Relaxed structures: I4/mmm In(001) on Cmcm TiSi2(010)

9 cells of In(001) on 8 of TiSi2(010), with [010] along [10-1]; the film is strained by +1.6% and +0.4% in the plane and −1.9% along its normal. The learned potential PET-MAD placed the film on the substrate, for up to three pairs of terminations. DFT then relaxed up to 6 Å on each side of the interface, with the rest of the substrate held and the rest of the film rigid, and the same atoms of each slab alone.

The interface (In45Si64Ti32), relaxed in r2SCAN+rVV10:
141
Lattice="7.0448 7.1268 0 -7.0448 7.1268 0 0 0 36" pbc="T T F"
Si -0.005 0.892 6.505
Si -1.763 2.679 6.521
Si 1.759 2.679 6.521
Si -3.527 4.456 6.505
Si -0.004 4.456 6.505
Si 3.518 4.456 6.505
Si -5.285 6.242 6.521
Si -1.763 6.242 6.521
Si 1.759 6.242 6.521
Si 5.282 6.242 6.521
Si -3.527 8.019 6.505
Si -0.005 8.019 6.505
Si 3.518 8.019 6.505
Si -1.763 9.806 6.521
Si 1.759 9.806 6.521
Si -0.005 11.583 6.505
Ti -1.764 4.455 8.535
Ti 1.759 4.455 8.535
Ti -5.286 8.019 8.535
Ti -1.764 8.019 8.535
Ti 1.759 8.019 8.535
Ti 5.281 8.019 8.535
Ti -1.764 11.582 8.535
Ti 1.759 11.582 8.535
Si -0.003 2.674 9.022
Si -3.525 6.238 9.022
Si -0.003 6.238 9.022
Si 3.52 6.238 9.022
Si -3.525 9.801 9.022
Si -0.003 9.801 9.022
Si 3.52 9.801 9.022
Si -0.003 13.365 9.022
Si 0 0.89 10.639
Si -3.523 4.454 10.639
Si 0 4.454 10.639
Si 3.522 4.454 10.639
Si -3.523 8.017 10.639
Si 0 8.017 10.639
Si 3.522 8.017 10.639
Si 0 11.581 10.639
Ti -1.761 2.673 11.259
Ti 1.761 2.673 11.259
Ti -5.284 6.236 11.259
Ti -1.761 6.236 11.259
Ti 1.761 6.236 11.259
Ti 5.284 6.236 11.259
Ti -1.761 9.799 11.259
Ti 1.761 9.799 11.259
Si -1.761 4.455 13.233
Si 1.762 4.457 13.238
Si -3.52 6.234 13.25
Si -5.283 8.018 13.231
Si -1.753 8.018 13.234
Si 1.762 8.018 13.248
Si 5.277 8.018 13.235
Si -3.52 9.802 13.25
Si -1.761 11.581 13.233
Si 1.762 11.579 13.238
Si -0.004 2.675 13.251
Si 0.003 6.235 13.261
Si 3.518 6.235 13.261
Si 0.003 9.801 13.261
Si 3.518 9.801 13.261
Si -0.004 13.361 13.251
Ti -0.012 0.891 15.208
Ti -3.525 4.449 15.234
Ti 0.002 4.461 15.234
Ti 3.519 4.46 15.234
Ti -3.51 8.018 15.208
Ti 0.012 8.018 15.233
Ti 3.509 8.018 15.233
Ti 0.002 11.575 15.234
Si 1.761 2.704 15.834
Si -5.284 6.206 15.833
Si -1.779 2.705 15.86
Si -1.745 6.206 15.862
Si 5.266 6.205 15.86
Si -1.746 9.83 15.862
Si 1.761 6.238 15.962
Si 1.761 9.797 15.961
Si -5.283 8.018 17.31
Si -1.728 8.018 17.356
Si 5.246 8.018 17.354
Si 1.76 4.412 17.575
Si -1.765 4.456 17.559
Si 1.759 8.018 17.596
Si -1.766 11.581 17.559
Si 1.76 11.624 17.573
Ti -0.02 2.61 17.898
Ti -3.51 6.306 17.905
Ti -3.511 9.73 17.905
Ti -0.02 13.426 17.898
Ti -0.006 6.223 18.003
Ti 3.526 6.228 18.006
Ti -0.006 9.814 18.002
Ti 3.526 9.809 18.004
In -5.4 8.02 19.936
In -1.504 8.021 20.016
In 5.042 8.022 20.026
In 3.74 3.925 20.346
In -3.326 4.986 20.347
In -0.181 3.911 20.359
In 1.749 6.394 20.398
In 1.749 9.625 20.393
In -0.16 12.127 20.36
In -3.526 8.034 22.33
In -0.895 6.017 22.44
In 4.412 5.98 22.449
In -0.88 10.033 22.45
In -0.107 0.903 22.492
In -2.643 2.943 22.458
In 1.785 3.613 22.709
In -5.257 5.317 22.72
In 1.809 8.015 22.891
In -0.511 3.263 24.993
In -2.86 5.639 24.993
In 1.837 5.639 24.993
In -5.208 8.015 24.993
In -0.511 8.015 24.993
In 4.185 8.015 24.993
In -2.86 10.39 24.993
In 1.837 10.39 24.993
In -0.511 12.766 24.993
In -0.51 0.882 27.304
In -2.859 3.258 27.304
In 1.838 3.258 27.304
In -5.207 5.634 27.304
In -0.51 5.634 27.304
In 4.186 5.634 27.304
In -2.859 8.009 27.304
In 1.838 8.009 27.304
In -0.51 10.385 27.304
In -0.51 3.262 29.616
In -2.858 5.638 29.616
In 1.838 5.638 29.616
In -5.207 8.013 29.616
In -0.51 8.013 29.616
In 4.186 8.013 29.616
In -2.858 10.389 29.616
In 1.838 10.389 29.616
In -0.51 12.764 29.616

The strained slab of I4/mmm In(001) alone (In45), relaxed in r2SCAN+rVV10:
45
Lattice="7.0448 7.1268 0 -7.0448 7.1268 0 0 0 22.4" pbc="T T F"
In -0.586 3.252 6.393
In -2.93 5.638 6.398
In 1.769 5.639 6.395
In -5.289 8.001 6.396
In -0.583 8.013 6.396
In 4.11 8.006 6.395
In -2.935 10.384 6.391
In 1.768 10.387 6.389
In -0.587 12.757 6.391
In -0.588 0.876 8.834
In -2.926 3.263 8.831
In 1.76 3.257 8.828
In -5.28 5.631 8.834
In -0.576 5.639 8.831
In 4.117 5.624 8.834
In -2.933 8.015 8.833
In 1.774 8.014 8.834
In -0.577 10.383 8.829
In -0.575 3.265 11.213
In -2.923 5.641 11.213
In 1.774 5.641 11.213
In -5.271 8.016 11.213
In -0.575 8.016 11.213
In 4.122 8.017 11.213
In -2.923 10.392 11.213
In 1.774 10.392 11.213
In -0.575 12.768 11.213
In -0.574 0.884 13.524
In -2.922 3.26 13.524
In 1.775 3.26 13.524
In -5.27 5.636 13.524
In -0.573 5.636 13.524
In 4.123 5.636 13.524
In -2.922 8.011 13.524
In 1.775 8.011 13.524
In -0.574 10.387 13.524
In -0.573 3.264 15.836
In -2.922 5.64 15.836
In 1.775 5.64 15.836
In -5.27 8.015 15.836
In -0.573 8.015 15.836
In 4.123 8.015 15.836
In -2.922 10.391 15.836
In 1.775 10.391 15.836
In -0.573 12.766 15.836

The interface (In45Si64Ti32), relaxed in r2SCAN+rVV10:
141
Lattice="7.0448 7.1268 0 -7.0448 7.1268 0 0 0 38.4" pbc="T T F"
Si -1.76 4.452 7.591
Si 1.762 4.452 7.591
Si -5.283 8.015 7.591
Si -1.76 8.015 7.591
Si 1.762 8.015 7.591
Si 5.284 8.015 7.591
Si -1.761 11.579 7.591
Si 1.762 11.579 7.591
Ti 0 2.671 8.181
Ti -3.522 6.235 8.181
Ti 0 6.235 8.181
Ti 3.522 6.235 8.181
Ti -3.522 9.798 8.181
Ti 0 9.798 8.181
Ti 3.522 9.798 8.181
Ti 0 13.361 8.181
Si 0.002 0.893 10.133
Si -3.52 4.457 10.133
Si 0.002 4.457 10.133
Si 3.524 4.457 10.133
Si -3.52 8.02 10.133
Si 0.002 8.02 10.133
Si 3.525 8.02 10.133
Si 0.002 11.583 10.133
Si -1.76 2.675 10.155
Si 1.763 2.675 10.155
Si -5.282 6.238 10.155
Si -1.76 6.238 10.155
Si 1.763 6.238 10.155
Si 5.285 6.238 10.155
Si -1.76 9.801 10.155
Si 1.763 9.802 10.155
Ti -1.761 4.454 12.151
Ti 1.761 4.454 12.151
Ti -5.284 8.018 12.151
Ti -1.761 8.018 12.151
Ti 1.761 8.018 12.151
Ti 5.284 8.018 12.151
Ti -1.761 11.581 12.151
Ti 1.761 11.581 12.151
Si 0 2.673 12.723
Si -3.522 6.236 12.723
Si 0 6.236 12.723
Si 3.522 6.236 12.723
Si -3.522 9.799 12.723
Si 0 9.799 12.723
Si 3.522 9.799 12.723
Si 0 13.363 12.723
Si 0 0.891 14.299
Si -3.522 4.454 14.299
Si 0 4.454 14.299
Si 3.522 4.454 14.299
Si -3.522 8.018 14.299
Si 0 8.018 14.299
Si 3.522 8.018 14.299
Si 0 11.581 14.299
Ti -1.76 2.678 14.875
Ti 1.759 2.668 14.874
Ti -5.282 6.236 14.883
Ti -1.763 6.236 14.884
Ti 1.759 6.236 14.87
Ti 5.285 6.236 14.869
Ti -1.76 9.795 14.874
Ti 1.76 9.805 14.875
Si -0.001 2.674 16.918
Si -1.76 4.459 16.914
Si 1.757 4.45 16.878
Si -3.523 6.237 16.93
Si -0.001 6.236 16.919
Si 3.522 6.235 16.876
Si -5.286 8.016 16.912
Si -1.759 8.015 16.912
Si 1.757 8.023 16.878
Si 5.286 8.022 16.876
Si -3.523 9.789 16.897
Si 0 9.8 16.919
Si 3.521 9.81 16.901
Si -1.758 11.577 16.876
Si 1.76 11.586 16.913
Si -0.001 13.363 16.916
Ti 3.524 4.438 18.812
Ti 3.522 8.03 18.815
Ti -0.016 0.886 18.873
Ti -3.523 4.47 18.872
Ti 0.009 4.463 18.875
Ti -3.523 8.008 18.868
Ti 0.012 8.012 18.875
Ti -0.012 11.59 18.872
Si 1.834 6.234 19.441
Si 5.214 6.234 19.447
Si -1.777 2.637 19.504
Si 1.77 2.703 19.497
Si -1.77 9.831 19.496
Si 1.772 9.768 19.506
Si -5.335 6.246 19.603
Si -1.718 6.244 19.609
In 3.506 3.842 21.631
In -3.543 6.312 21.646
In 3.489 8.623 21.635
In 1.183 1.325 21.691
In -1.36 4.095 21.669
In -1.246 8.446 21.694
In 1.276 11.23 21.665
In 0.722 6.211 21.795
In -0.82 13.365 21.846
In 3.448 6.221 23.849
In -1.267 1.61 23.936
In 1.132 3.757 23.915
In -3.571 3.906 23.914
In -3.549 8.634 23.912
In 1.177 8.72 23.92
In -1.198 10.901 23.933
In -5.74 6.276 24.11
In -1.361 6.262 24.116
In 1.133 1.524 26.36
In -1.215 3.9 26.36
In 3.481 3.9 26.36
In -3.563 6.276 26.36
In 1.133 6.276 26.36
In 5.829 6.276 26.36
In -1.215 8.651 26.36
In 3.481 8.651 26.36
In 1.133 11.027 26.36
In -1.214 1.519 28.671
In -3.562 3.895 28.671
In 1.134 3.895 28.671
In -5.911 6.27 28.671
In -1.214 6.27 28.671
In 3.482 6.27 28.671
In -3.563 8.646 28.671
In 1.134 8.646 28.671
In -1.214 11.022 28.671
In 1.134 1.523 30.983
In -1.214 3.899 30.983
In 3.482 3.899 30.983
In -3.562 6.274 30.983
In 1.134 6.274 30.983
In 5.831 6.274 30.983
In -1.214 8.65 30.983
In 3.482 8.65 30.983
In 1.134 11.026 30.983

The interface (In45Si64Ti32), relaxed in r2SCAN+rVV10:
141
Lattice="7.0448 7.1268 0 -7.0448 7.1268 0 0 0 36" pbc="T T F"
Ti -0.003 0.891 6.533
Ti -3.526 4.454 6.533
Ti -0.003 4.454 6.533
Ti 3.519 4.454 6.533
Ti -3.526 8.017 6.533
Ti -0.003 8.017 6.533
Ti 3.519 8.017 6.533
Ti -0.003 11.581 6.533
Si -1.764 2.673 6.716
Si 1.758 2.673 6.716
Si -5.287 6.236 6.716
Si -1.764 6.236 6.716
Si 1.758 6.236 6.716
Si 5.28 6.236 6.716
Si -1.764 9.8 6.716
Si 1.758 9.8 6.716
Si -1.762 4.453 8.444
Si 1.76 4.453 8.444
Si -5.284 8.016 8.444
Si -1.762 8.016 8.444
Si 1.76 8.016 8.444
Si 5.283 8.016 8.444
Si -1.762 11.579 8.444
Si 1.76 11.579 8.444
Ti 0.001 2.67 9.113
Ti -3.522 6.234 9.113
Ti 0.001 6.234 9.113
Ti 3.523 6.234 9.113
Ti -3.522 9.797 9.113
Ti 0.001 9.797 9.113
Ti 3.523 9.797 9.113
Ti 0.001 13.361 9.113
Si 0 0.891 11.066
Si -1.761 2.673 11.073
Si 1.761 2.673 11.073
Si -3.522 4.454 11.066
Si 0 4.454 11.066
Si 3.522 4.454 11.066
Si -5.284 6.236 11.073
Si -1.761 6.236 11.073
Si 1.761 6.236 11.073
Si 5.284 6.236 11.073
Si -3.522 8.018 11.066
Si 0 8.018 11.066
Si 3.522 8.018 11.066
Si -1.761 9.799 11.073
Si 1.761 9.799 11.073
Si 0 11.581 11.066
Ti -1.761 4.454 13.053
Ti 1.761 4.454 13.053
Ti -5.284 8.018 13.053
Ti -1.761 8.018 13.053
Ti 1.761 8.018 13.053
Ti 5.284 8.018 13.053
Ti -1.761 11.581 13.053
Ti 1.761 11.581 13.053
Si 0.002 2.669 13.641
Si -3.52 6.231 13.635
Si -0.003 6.231 13.635
Si 3.522 6.238 13.64
Si -3.519 9.8 13.632
Si -0.004 9.8 13.632
Si 3.521 9.795 13.641
Si 0.001 13.365 13.641
Si -3.519 4.451 15.249
Si -0.002 4.45 15.249
Si 3.525 4.451 15.243
Si -3.521 8.016 15.231
Si -0.001 8.016 15.231
Si -0.002 11.578 15.244
Si 0.007 0.887 15.257
Si 3.516 8.014 15.258
Ti -1.76 2.67 15.805
Ti 1.772 2.672 15.814
Ti -5.274 6.224 15.814
Ti -1.761 6.243 15.84
Ti 1.752 6.224 15.812
Ti 5.284 6.23 15.814
Ti 1.751 9.799 15.813
Ti -1.761 9.792 15.866
Si -0.001 2.686 17.83
Si -1.76 4.431 17.841
Si 3.518 6.201 17.825
Si -5.229 8.008 17.765
Si 1.709 8.008 17.764
Si 5.286 8.014 17.769
Si 3.524 9.815 17.825
Si 0.005 13.329 17.829
Si 1.763 4.444 17.876
Si -3.523 6.243 17.851
Si 0.003 6.243 17.852
Si -1.76 8.004 17.866
Si -3.535 9.786 17.862
Si 0.015 9.786 17.862
Si -1.761 11.604 17.867
Si 1.76 11.571 17.878
In 3.251 7.951 20.041
In 0.308 0.819 20.055
In -1.739 3.426 20.4
In -4.285 5.499 20.375
In 0.795 5.507 20.373
In 2.909 2.997 20.461
In -1.749 7.772 20.512
In 0.642 10.119 20.458
In -1.742 12.394 20.451
In 5.299 7.831 22.38
In 0.56 3.087 22.52
In -4.244 7.766 22.483
In 0.744 7.764 22.483
In 2.994 10.206 22.513
In 3.027 5.409 22.554
In -1.751 5.573 22.635
In -1.749 10.045 22.638
In 0.53 12.531 22.558
In 0.599 0.684 24.824
In -1.749 3.059 24.824
In 2.948 3.059 24.824
In -4.097 5.435 24.824
In 0.599 5.435 24.824
In 5.296 5.435 24.824
In -1.749 7.811 24.824
In 2.948 7.811 24.824
In 0.599 10.186 24.824
In 0.6 3.054 27.135
In -1.748 5.43 27.135
In 2.949 5.43 27.135
In -4.096 7.805 27.135
In 0.6 7.805 27.135
In 5.297 7.805 27.135
In -1.748 10.181 27.135
In 2.949 10.181 27.135
In 0.601 12.556 27.135
In 0.601 0.682 29.447
In -1.748 3.058 29.447
In 2.949 3.058 29.447
In -4.096 5.434 29.447
In 0.601 5.434 29.447
In 5.297 5.434 29.447
In -1.748 7.809 29.447
In 2.949 7.809 29.447
In 0.601 10.185 29.447
